Relaxed structures from a DFT study of Pd on W's site at the 1/2⟨111⟩ 71° mixed dislocation in W (Im-3m)

They can include metastable forms and reference structures, such as a clean host or a free molecule. Learned potentials proposed many of the starting structures, and made any amorphous part.

The defect in the dipole's cell (PdW608), relaxed in PBEsol with the first 411 atoms held:
609
Lattice="37.532 0 -0.4553 1.2473 31.2353 0.4388 0 0 8.1959" pbc="T T T"
W 36.922 8.81 -0.157
W 25.342 1.913 -0.13
W 33.29 2.059 -0.055
W 29.279 4.149 -0.1
W 21.42 4.219 -0.142
W 37.208 4.397 -0.07
W 25.363 6.362 -0.116
W 33.159 6.452 -0.11
W 17.566 6.561 -0.118
W 29.231 8.595 -0.12
W 21.526 8.669 -0.101
W 17.797 11.057 -0.054
W 37.399 0.061 0.01
W 13.908 8.953 -0.039
W 6.756 9.249 0.12
W 10.371 11.446 0.058
W 6.653 13.708 0.131
W 2.994 11.273 0.212
W 22.564 31.059 0.244
W 3.523 6.744 0.343
W 30.574 30.956 0.372
W 3.838 2.419 0.469
W 34.691 28.949 0.456
W 7.911 0.322 0.568
W 7.907 4.784 0.565
W 15.943 0.062 0.672
W 20.04 2.066 0.737
W 11.978 2.424 0.666
W 35.546 11.012 0.735
W 27.98 1.911 0.811
W 24.043 4.155 0.781
W 31.907 4.207 0.823
W 16.131 4.413 0.751
W 27.957 6.356 0.797
W 20.171 6.474 0.792
W 35.771 6.537 0.798
W 12.288 6.76 0.789
W 24.091 8.611 0.802
W 31.803 8.641 0.783
W 16.423 8.842 0.838
W 20.313 10.959 0.836
W 35.968 2.169 0.872
W 12.826 11.303 0.92
W 16.62 13.393 0.892
W 16.709 17.959 0.935
W 9.076 9.259 1.008
W 9.16 13.718 0.997
W 12.926 15.843 0.955
W 9.161 18.182 1.005
W 5.337 20.39 1.029
W 12.977 20.359 0.983
W 1.452 22.523 1.033
W 16.852 22.491 0.982
W 9.16 22.655 1.008
W 13.052 24.835 1.013
W 5.264 24.85 1.003
W 1.271 26.945 0.972
W 17.036 26.93 1.043
W 9.16 27.111 1.008
W 5.193 29.272 0.968
W 13.122 29.267 1.047
W 5.451 11.428 1.072
W 1.678 13.475 1.123
W 5.385 15.907 1.051
W 1.591 18.018 1.079
W 21.138 28.942 1.104
W 1.912 8.925 1.174
W 25.244 30.956 1.188
W 2.36 4.516 1.311
W 6.277 6.861 1.318
W 33.258 31.059 1.315
W 2.561 0.18 1.399
W 6.558 2.53 1.437
W 37.383 29.07 1.386
W 10.575 0.283 1.526
W 14.682 2.297 1.61
W 10.719 4.663 1.593
W 22.698 1.971 1.667
W 30.627 1.967 1.747
W 26.66 4.128 1.707
W 18.784 4.309 1.671
W 34.549 4.293 1.742
W 22.768 6.404 1.702
W 30.556 6.389 1.712
W 14.949 6.658 1.708
W 26.66 8.584 1.707
W 18.968 8.748 1.732
W 34.368 8.715 1.682
W 11.452 9.096 1.848
W 15.3 11.17 1.795
W 15.421 15.735 1.838
W 7.911 11.514 1.931
W 11.654 13.638 1.864
W 7.902 15.95 1.929
W 11.69 18.141 1.892
W 15.507 20.279 1.878
W 7.886 20.421 1.924
W 4.017 22.598 1.932
W 11.729 22.629 1.912
W 15.649 24.765 1.923
W 7.863 24.883 1.917
W 3.912 27.032 1.891
W 11.777 27.084 1.933
W 7.839 29.327 1.903
W 4.376 9.074 2.019
W 4.16 13.613 1.998
W 4.102 18.114 1.963
W 15.78 29.173 1.978
W 19.877 31.177 2.043
W 0.517 11.131 2.072
W 27.909 30.916 2.146
W 0.861 6.637 2.158
W 35.952 31.177 2.249
W 5.245 0.282 2.342
W 1.129 2.289 2.257
W 5.096 4.655 2.27
W 9.261 2.533 2.429
W 13.256 0.18 2.469
W 17.369 2.176 2.541
W 9.531 6.867 2.54
W 25.342 1.913 2.602
W 29.279 4.149 2.632
W 21.42 4.219 2.59
W 13.451 4.529 2.555
W 25.363 6.362 2.616
W 33.159 6.452 2.622
W 17.566 6.561 2.614
W 29.231 8.595 2.612
W 21.526 8.669 2.631
W 36.922 8.81 2.575
W 37.399 0.061 2.742
W 33.29 2.059 2.677
W 37.208 4.397 2.662
W 13.908 8.953 2.693
W 17.797 11.057 2.678
W 14.137 13.515 2.74
W 10.371 11.446 2.79
W 10.42 15.925 2.807
W 14.206 18.062 2.78
W 6.628 18.173 2.849
W 10.435 20.409 2.82
W 6.588 22.644 2.835
W 14.294 22.57 2.815
W 2.66 24.786 2.824
W 10.456 24.877 2.831
W 6.541 27.09 2.815
W 2.529 29.18 2.769
W 10.478 29.326 2.844
W 6.756 9.249 2.852
W 2.994 11.273 2.944
W 6.653 13.708 2.863
W 2.88 15.809 2.904
W 2.798 20.323 2.869
W 14.401 27.02 2.856
W 18.451 29.062 2.905
W 22.564 31.059 2.976
W 3.523 6.744 3.075
W 30.574 30.956 3.104
W 3.838 2.419 3.201
W 34.69 28.949 3.188
W 7.911 0.322 3.3
W 7.907 4.784 3.297
W 15.943 0.062 3.404
W 11.978 2.424 3.398
W 27.98 1.911 3.543
W 20.04 2.066 3.469
W 24.043 4.155 3.513
W 16.131 4.413 3.483
W 27.957 6.356 3.529
W 20.171 6.474 3.524
W 35.771 6.537 3.53
W 12.288 6.76 3.521
W 24.091 8.611 3.534
W 31.803 8.641 3.515
W 35.546 11.012 3.467
W 35.968 2.169 3.604
W 31.907 4.207 3.555
W 16.423 8.842 3.57
W 20.313 10.959 3.568
W 16.62 13.393 3.624
W 9.076 9.259 3.741
W 12.826 11.303 3.652
W 9.16 13.718 3.729
W 12.926 15.843 3.687
W 16.709 17.959 3.667
W 9.161 18.182 3.737
W 12.977 20.359 3.715
W 16.852 22.491 3.714
W 9.16 22.655 3.74
W 13.052 24.835 3.745
W 5.264 24.85 3.735
W 1.271 26.945 3.704
W 9.16 27.111 3.74
W 5.193 29.272 3.7
W 5.451 11.428 3.804
W 5.385 15.907 3.783
W 1.591 18.018 3.811
W 5.337 20.39 3.761
W 1.452 22.523 3.765
W 17.036 26.93 3.775
W 21.138 28.942 3.835
W 13.122 29.267 3.779
W 1.912 8.925 3.906
W 1.678 13.475 3.855
W 25.244 30.956 3.92
W 2.36 4.516 4.043
W 6.277 6.861 4.05
W 33.258 31.059 4.047
W 2.561 0.18 4.131
W 37.383 29.07 4.118
W 6.558 2.53 4.169
W 10.576 0.283 4.258
W 14.682 2.297 4.342
W 10.719 4.663 4.325
W 22.698 1.971 4.399
W 26.66 4.128 4.439
W 18.784 4.309 4.403
W 22.768 6.404 4.434
W 30.556 6.389 4.444
W 14.949 6.658 4.44
W 26.66 8.584 4.439
W 34.368 8.715 4.414
W 30.627 1.967 4.479
W 34.549 4.293 4.474
W 18.968 8.748 4.464
W 15.3 11.17 4.526
W 11.452 9.096 4.58
W 11.655 13.638 4.596
W 15.421 15.735 4.57
W 11.69 18.141 4.624
W 15.507 20.279 4.61
W 11.729 22.629 4.644
W 7.863 24.883 4.649
W 3.912 27.032 4.623
W 7.839 29.327 4.635
W 7.911 11.514 4.663
W 4.16 13.613 4.73
W 7.902 15.95 4.661
W 4.102 18.114 4.695
W 7.886 20.421 4.656
W 4.017 22.598 4.664
W 15.649 24.765 4.655
W 11.777 27.084 4.665
W 15.78 29.173 4.71
W 4.376 9.074 4.751
W 0.517 11.131 4.804
W 19.877 31.177 4.775
W 0.861 6.637 4.89
W 27.908 30.916 4.878
W 1.129 2.289 4.989
W 5.096 4.655 5.002
W 35.952 31.177 4.981
W 5.245 0.282 5.074
W 13.256 0.18 5.201
W 9.261 2.533 5.161
W 25.342 1.913 5.334
W 17.369 2.176 5.273
W 21.42 4.219 5.322
W 13.451 4.529 5.287
W 25.363 6.362 5.348
W 17.566 6.561 5.346
W 9.53 6.866 5.272
W 29.231 8.595 5.344
W 36.922 8.81 5.307
W 33.29 2.059 5.409
W 29.279 4.149 5.364
W 37.207 4.397 5.394
W 33.159 6.452 5.354
W 21.526 8.669 5.363
W 13.908 8.953 5.425
W 17.797 11.057 5.41
W 37.399 0.061 5.474
W 10.371 11.446 5.522
W 14.137 13.515 5.472
W 10.42 15.925 5.539
W 14.206 18.062 5.511
W 14.294 22.57 5.547
W 6.541 27.09 5.547
W 2.529 29.18 5.501
W 6.756 9.249 5.584
W 6.653 13.708 5.595
W 2.88 15.809 5.636
W 6.628 18.173 5.581
W 2.798 20.323 5.601
W 10.435 20.409 5.552
W 6.588 22.644 5.567
W 2.66 24.786 5.556
W 10.456 24.877 5.563
W 14.401 27.02 5.588
W 18.451 29.062 5.637
W 10.478 29.326 5.576
W 2.994 11.273 5.676
W 22.564 31.059 5.708
W 3.523 6.744 5.807
W 30.574 30.956 5.836
W 3.838 2.419 5.933
W 34.69 28.949 5.92
W 7.911 0.322 6.032
W 7.907 4.784 6.029
W 15.943 0.062 6.136
W 11.978 2.424 6.13
W 20.04 2.066 6.201
W 24.043 4.155 6.245
W 16.131 4.413 6.215
W 31.803 8.641 6.246
W 35.546 11.012 6.199
W 27.98 1.911 6.275
W 35.968 2.169 6.336
W 31.907 4.207 6.287
W 27.957 6.356 6.261
W 20.171 6.474 6.256
W 35.771 6.537 6.262
W 12.288 6.76 6.253
W 24.091 8.611 6.266
W 16.423 8.842 6.302
W 20.313 10.959 6.3
W 12.826 11.303 6.384
W 16.62 13.393 6.356
W 12.926 15.843 6.419
W 16.709 17.959 6.399
W 12.977 20.359 6.447
W 16.852 22.491 6.446
W 1.271 26.945 6.436
W 5.193 29.272 6.432
W 9.076 9.26 6.472
W 5.451 11.428 6.536
W 9.16 13.718 6.46
W 5.385 15.907 6.515
W 1.591 18.018 6.543
W 9.161 18.182 6.469
W 5.337 20.39 6.493
W 1.452 22.523 6.497
W 9.16 22.655 6.472
W 13.052 24.835 6.477
W 5.264 24.85 6.467
W 17.036 26.93 6.507
W 9.16 27.111 6.472
W 13.122 29.267 6.511
W 1.912 8.925 6.638
W 1.678 13.475 6.587
W 21.138 28.942 6.567
W 25.244 30.956 6.652
W 2.36 4.516 6.775
W 6.277 6.861 6.782
W 33.258 31.059 6.779
W 2.561 0.18 6.863
W 6.558 2.53 6.901
W 37.383 29.07 6.85
W 10.575 0.283 6.99
W 22.698 1.971 7.132
W 14.682 2.297 7.074
W 18.784 4.309 7.135
W 10.719 4.663 7.057
W 34.368 8.715 7.146
W 30.627 1.967 7.211
W 26.66 4.128 7.171
W 34.549 4.293 7.206
W 22.768 6.404 7.166
W 30.556 6.389 7.176
W 14.949 6.658 7.172
W 26.66 8.584 7.171
W 18.968 8.748 7.196
W 11.452 9.096 7.312
W 15.3 11.17 7.259
W 11.654 13.638 7.328
W 15.421 15.735 7.302
W 15.507 20.279 7.342
W 7.911 11.514 7.395
W 7.902 15.95 7.393
W 4.102 18.114 7.427
W 11.69 18.141 7.356
W 7.886 20.421 7.388
W 4.017 22.598 7.396
W 11.729 22.629 7.376
W 15.649 24.765 7.387
W 7.863 24.883 7.381
W 3.912 27.032 7.355
W 11.777 27.084 7.397
W 15.78 29.173 7.442
W 7.839 29.327 7.367
W 4.376 9.074 7.483
W 0.517 11.131 7.536
W 4.16 13.613 7.462
W 19.877 31.177 7.507
W 0.861 6.637 7.622
W 27.909 30.916 7.61
W 1.129 2.289 7.721
W 5.096 4.655 7.734
W 35.952 31.177 7.713
W 5.245 0.282 7.806
W 13.256 0.18 7.933
W 9.261 2.532 7.893
W 17.369 2.176 8.005
W 13.451 4.529 8.019
W 9.531 6.866 8.004
W 14.137 13.515 8.204
W 14.206 18.062 8.244
W 2.529 29.18 8.234
W 10.42 15.925 8.271
W 6.628 18.173 8.313
W 2.798 20.323 8.333
W 10.435 20.409 8.284
W 6.588 22.644 8.299
W 14.294 22.57 8.279
W 2.66 24.786 8.288
W 10.456 24.877 8.295
W 14.401 27.02 8.32
W 6.541 27.09 8.279
W 10.478 29.326 8.308
W 2.88 15.809 8.368
W 18.451 29.062 8.369
W 33.022 10.917 -0.154
W 36.725 13.341 -0.213
W 25.386 10.831 -0.106
W 29.191 13.066 -0.135
W 21.614 13.178 -0.066
W 26.284 24.364 0.177
W 22.369 26.71 0.158
W 26.559 28.705 0.285
W 30.726 26.585 0.445
W 35.301 20.108 0.644
W 34.958 24.603 0.556
W 35.433 15.554 0.69
W 31.657 17.63 0.72
W 31.439 22.16 0.697
W 27.934 10.819 0.79
W 24.13 13.097 0.822
W 31.718 13.124 0.751
W 27.919 15.287 0.785
W 24.17 17.604 0.845
Pd 27.909 19.668 0.783
W 20.399 15.504 0.875
W 20.523 20.07 0.918
W 24.376 22.138 0.863
W 20.872 24.581 1.005
W 25.099 26.578 1.12
W 29.261 28.707 1.278
W 29.545 24.37 1.393
W 33.46 26.722 1.404
W 37.804 20.227 1.524
W 33.905 22.314 1.542
W 37.581 24.701 1.461
W 34.229 13.222 1.635
W 37.92 15.685 1.57
W 34.14 17.763 1.592
W 30.482 10.849 1.685
W 22.844 10.881 1.73
W 26.66 13.057 1.709
W 30.436 15.33 1.665
W 26.643 17.489 1.729
W 30.398 19.815 1.655
W 26.738 22.003 1.699
W 19.111 13.28 1.779
W 22.895 15.398 1.757
W 19.202 17.846 1.821
W 22.997 19.935 1.794
W 19.399 22.397 1.875
W 23.53 24.477 1.923
W 19.689 26.826 1.963
W 23.842 28.814 2.048
W 27.912 26.452 2.148
W 31.982 28.821 2.245
W 36.144 26.841 2.329
W 36.43 22.429 2.417
W 32.293 24.492 2.371
W 36.726 13.341 2.519
W 32.938 15.431 2.542
W 36.627 17.898 2.473
W 32.829 19.968 2.507
W 25.385 10.829 2.626
W 33.022 10.917 2.578
W 29.192 13.066 2.597
W 25.395 15.303 2.643
W 29.155 17.557 2.563
W 25.481 19.791 2.626
W 29.066 21.959 2.587
W 21.614 13.177 2.666
W 17.91 15.62 2.722
W 21.688 17.725 2.704
W 18.024 20.183 2.768
W 21.917 22.285 2.75
W 18.255 24.678 2.831
W 26.278 24.384 2.91
W 22.37 26.71 2.892
W 26.56 28.706 3.018
W 30.722 26.582 3.175
W 34.957 24.602 3.289
W 35.431 15.555 3.421
W 35.301 20.108 3.376
W 31.442 22.172 3.434
W 27.934 10.819 3.521
W 31.718 13.124 3.483
W 27.92 15.288 3.518
W 31.658 17.625 3.452
W 27.918 19.728 3.529
W 24.131 13.099 3.555
W 20.401 15.505 3.607
W 24.168 17.604 3.581
W 20.521 20.07 3.65
W 24.374 22.141 3.591
W 20.872 24.58 3.737
W 25.102 26.578 3.857
W 29.261 28.708 4.009
W 29.531 24.369 4.122
W 33.459 26.722 4.135
W 37.581 24.701 4.193
W 37.92 15.685 4.302
W 34.141 17.765 4.324
W 37.804 20.226 4.256
W 33.906 22.313 4.274
W 30.482 10.849 4.417
W 26.658 13.056 4.442
W 34.229 13.222 4.367
W 30.431 15.341 4.389
W 26.663 17.522 4.448
W 30.366 19.81 4.379
W 26.747 21.979 4.433
W 22.843 10.881 4.462
W 19.112 13.28 4.511
W 22.894 15.395 4.489
W 23.005 19.936 4.518
W 19.203 17.846 4.553
W 19.4 22.397 4.607
W 23.534 24.48 4.654
W 19.69 26.826 4.694
W 23.841 28.814 4.78
W 27.912 26.452 4.881
W 31.982 28.819 4.977
W 36.429 22.428 5.149
W 32.295 24.496 5.106
W 36.144 26.841 5.062
W 36.625 17.897 5.205
W 32.816 19.965 5.242
W 33.022 10.916 5.31
W 29.192 13.064 5.328
W 36.725 13.342 5.251
W 32.94 15.429 5.275
W 29.165 17.532 5.315
W 29.063 21.989 5.33
W 25.386 10.831 5.358
W 21.614 13.179 5.398
W 25.405 15.323 5.376
W 21.686 17.725 5.436
W 25.454 19.793 5.382
W 17.911 15.62 5.454
W 18.025 20.182 5.5
W 21.915 22.285 5.482
W 26.301 24.362 5.644
W 18.255 24.678 5.563
W 22.37 26.709 5.623
W 26.56 28.705 5.75
W 30.723 26.585 5.905
W 34.958 24.601 6.02
W 35.303 20.108 6.108
W 31.717 13.125 6.214
W 27.917 15.288 6.247
W 35.431 15.555 6.154
W 31.658 17.63 6.181
W 27.902 19.727 6.232
W 31.44 22.163 6.165
W 27.934 10.819 6.254
W 24.13 13.098 6.285
W 20.401 15.505 6.339
W 24.169 17.599 6.309
W 24.373 22.151 6.323
W 20.523 20.07 6.381
W 20.873 24.581 6.468
W 25.103 26.575 6.585
W 29.261 28.708 6.741
W 29.555 24.389 6.856
W 37.581 24.701 6.925
W 33.459 26.723 6.867
W 37.92 15.685 7.034
W 37.805 20.227 6.988
W 33.905 22.313 7.006
W 30.483 10.847 7.148
W 34.229 13.22 7.099
W 30.441 15.32 7.122
W 34.139 17.764 7.056
W 30.338 19.808 7.135
W 22.844 10.881 7.194
W 26.659 13.058 7.173
W 19.111 13.28 7.242
W 22.896 15.397 7.222
W 26.673 17.547 7.2
W 26.745 21.947 7.175
W 19.2 17.847 7.284
W 22.992 19.938 7.252
W 19.398 22.397 7.338
W 23.535 24.477 7.389
W 19.689 26.826 7.427
W 23.841 28.815 7.512
W 27.912 26.452 7.614
W 31.981 28.819 7.71
W 32.299 24.492 7.837
W 36.144 26.841 7.794
W 36.626 17.897 7.937
W 36.429 22.429 7.881
W 32.939 15.432 8.007
W 29.185 17.498 8.034
W 32.824 19.965 7.965
W 25.4 15.312 8.1
W 25.421 19.797 8.106
W 29.072 22.013 8.064
W 17.911 15.619 8.186
W 21.686 17.724 8.168
W 18.026 20.183 8.232
W 21.915 22.287 8.214
W 18.255 24.678 8.295
